Relaxed structures: MgSb4Te7

In MgSb4Te7, one Sb atom in 12 (site 2 of 2) was replaced by Sn or Pb. All runs used one cell of 36 atoms, in which the atoms and the lattice relaxed.

MgSb4Te7 (P-3m1), relaxed in r2SCAN+D3(BJ):
{"group": "P-3m1", "cell": {"a": 4.278, "c": 24.02}, "sites": [["Mg", "1a", 0, 0, 0], ["Sb", "2d", "1/3", "2/3", 0.5821], ["Sb", "2d", "1/3", "2/3", 0.8472], ["Te", "1b", 0, 0, 0.5], ["Te", "2c", 0, 0, 0.2221], ["Te", "2d", "1/3", "2/3", 0.0679], ["Te", "2d", "1/3", "2/3", 0.3473]]}

MgSb4Te7 (P-3m1), relaxed in rVV10:
{"group": "P-3m1", "cell": {"a": 4.379, "c": 23.918}, "sites": [["Mg", "1a", 0, 0, 0], ["Sb", "2d", "1/3", "2/3", 0.5842], ["Sb", "2d", "1/3", "2/3", 0.844], ["Te", "1b", 0, 0, 0.5], ["Te", "2c", 0, 0, 0.2267], ["Te", "2d", "1/3", "2/3", 0.0684], ["Te", "2d", "1/3", "2/3", 0.3438]]}

MgSb4Te7 (P-3m1), relaxed in HSE06+D3(BJ):
{"group": "P-3m1", "cell": {"a": 4.208, "c": 23.072}, "sites": [["Mg", "1a", 0, 0, 0], ["Sb", "2d", "1/3", "2/3", 0.156], ["Sb", "2d", "1/3", "2/3", 0.4159], ["Te", "1b", 0, 0, 0.5], ["Te", "2c", 0, 0, 0.228], ["Te", "2d", "1/3", "2/3", 0.6572], ["Te", "2d", "1/3", "2/3", 0.9304]]}

Sn substituting for Sb (site 2 of 2) in MgSb4Te7 (P-3m1), 1 in 12, relaxed in r2SCAN+D3(BJ):
{"group": "P31m", "cell": {"a": 7.393, "c": 24.021}, "sites": [["Mg", "3c", 0, 0.6668, 0.0003], ["Sb", "1a", 0, 0, 0.8475], ["Sb", "2b", "1/3", "2/3", 0.5829], ["Sb", "2b", "1/3", "2/3", 0.8471], ["Sb", "3c", 0, 0.3321, 0.4173], ["Sb", "3c", 0, 0.3333, 0.1535], ["Sn", "1a", 0, 0, 0.5806], ["Te", "1a", 0, 0, 0.0685], ["Te", "1a", 0, 0, 0.3457], ["Te", "2b", "1/3", "2/3", 0.0684], ["Te", "2b", "1/3", "2/3", 0.3465], ["Te", "3c", 0, 0.3336, 0.9325], ["Te", "3c", 0, 0.3361, 0.6524], ["Te", "3c", 0, 0.6667, 0.4992], ["Te", "3c", 0, 0.6669, 0.2233], ["Te", "3c", 0, 0.6674, 0.7775]]}

Sn substituting for Sb (site 2 of 2) in MgSb4Te7 (P-3m1), 1 in 12, relaxed in rVV10:
{"group": "P31m", "cell": {"a": 7.57, "c": 23.953}, "sites": [["Mg", "3c", 0, 0.6669, 0.0002], ["Sb", "1a", 0, 0, 0.8447], ["Sb", "2b", "1/3", "2/3", 0.5852], ["Sb", "2b", "1/3", "2/3", 0.844], ["Sb", "3c", 0, 0.3323, 0.4153], ["Sb", "3c", 0, 0.3333, 0.1565], ["Sn", "1a", 0, 0, 0.583], ["Te", "1a", 0, 0, 0.0689], ["Te", "1a", 0, 0, 0.3424], ["Te", "2b", "1/3", "2/3", 0.0687], ["Te", "2b", "1/3", "2/3", 0.3429], ["Te", "3c", 0, 0.334, 0.932], ["Te", "3c", 0, 0.3367, 0.6562], ["Te", "3c", 0, 0.6656, 0.4989], ["Te", "3c", 0, 0.6668, 0.2275], ["Te", "3c", 0, 0.6679, 0.7732]]}

Pb substituting for Sb (site 2 of 2) in MgSb4Te7 (P-3m1), 1 in 12, relaxed in r2SCAN+D3(BJ):
{"group": "P31m", "cell": {"a": 7.409, "c": 23.984}, "sites": [["Mg", "3c", 0, 0.667, 0.0006], ["Pb", "1a", 0, 0, 0.5822], ["Sb", "1a", 0, 0, 0.848], ["Sb", "2b", "1/3", "2/3", 0.5846], ["Sb", "2b", "1/3", "2/3", 0.8471], ["Sb", "3c", 0, 0.3318, 0.4162], ["Sb", "3c", 0, 0.3334, 0.1539], ["Te", "1a", 0, 0, 0.0683], ["Te", "1a", 0, 0, 0.3442], ["Te", "2b", "1/3", "2/3", 0.0686], ["Te", "2b", "1/3", "2/3", 0.3453], ["Te", "3c", 0, 0.3351, 0.9326], ["Te", "3c", 0, 0.3525, 0.6549], ["Te", "3c", 0, 0.6621, 0.496], ["Te", "3c", 0, 0.6665, 0.2235], ["Te", "3c", 0, 0.6704, 0.7778]]}

Pb substituting for Sb (site 2 of 2) in MgSb4Te7 (P-3m1), 1 in 12, relaxed in rVV10:
{"group": "P31m", "cell": {"a": 7.583, "c": 23.96}, "sites": [["Mg", "3c", 0, 0.667, 0.0005], ["Pb", "1a", 0, 0, 0.5834], ["Sb", "1a", 0, 0, 0.845], ["Sb", "2b", "1/3", "2/3", 0.5867], ["Sb", "2b", "1/3", "2/3", 0.8442], ["Sb", "3c", 0, 0.3316, 0.4146], ["Sb", "3c", 0, 0.3335, 0.1565], ["Te", "1a", 0, 0, 0.0683], ["Te", "1a", 0, 0, 0.3414], ["Te", "2b", "1/3", "2/3", 0.0688], ["Te", "2b", "1/3", "2/3", 0.3425], ["Te", "3c", 0, 0.3358, 0.9322], ["Te", "3c", 0, 0.3488, 0.658], ["Te", "3c", 0, 0.6614, 0.4964], ["Te", "3c", 0, 0.6663, 0.2272], ["Te", "3c", 0, 0.6709, 0.7738]]}

Pb substituting for Sb (site 2 of 2) in MgSb4Te7 (P-3m1), 1 in 12, relaxed in HSE06+D3(BJ):
{"group": "P31m", "cell": {"a": 7.281, "c": 23.153}, "sites": [["Mg", "3c", 0, 0.3327, 0.9995], ["Pb", "1a", 0, 0, 0.4172], ["Sb", "1a", 0, 0, 0.1544], ["Sb", "2b", "1/3", "2/3", 0.1558], ["Sb", "2b", "1/3", "2/3", 0.414], ["Sb", "3c", 0, 0.6664, 0.8435], ["Sb", "3c", 0, 0.6683, 0.5853], ["Te", "1a", 0, 0, 0.6597], ["Te", "1a", 0, 0, 0.9303], ["Te", "2b", "1/3", "2/3", 0.6584], ["Te", "2b", "1/3", "2/3", 0.9301], ["Te", "3c", 0, 0.3286, 0.2272], ["Te", "3c", 0, 0.3334, 0.7716], ["Te", "3c", 0, 0.3391, 0.5034], ["Te", "3c", 0, 0.6507, 0.3413], ["Te", "3c", 0, 0.6645, 0.0688]]}
